Relaxed crystal structures

Ba2Ta2O7 (Imma), relaxed in r2SCAN:
{"group": "Imma", "cell": {"a": 7.647, "b": 10.697, "c": 7.972}, "sites": [["Ba", "4a", 0, 0, 0], ["Ba", "4d", 0.25, 0.25, 0.75], ["Ta", "4b", 0, 0, 0.5], ["Ta", "4c", 0.25, 0.25, 0.25], ["O", "4e", 0, 0.25, 0.1642], ["O", "8h", 0, 0.4095, 0.7099], ["O", "16j", 0.1895, 0.3813, 0.4179]]}
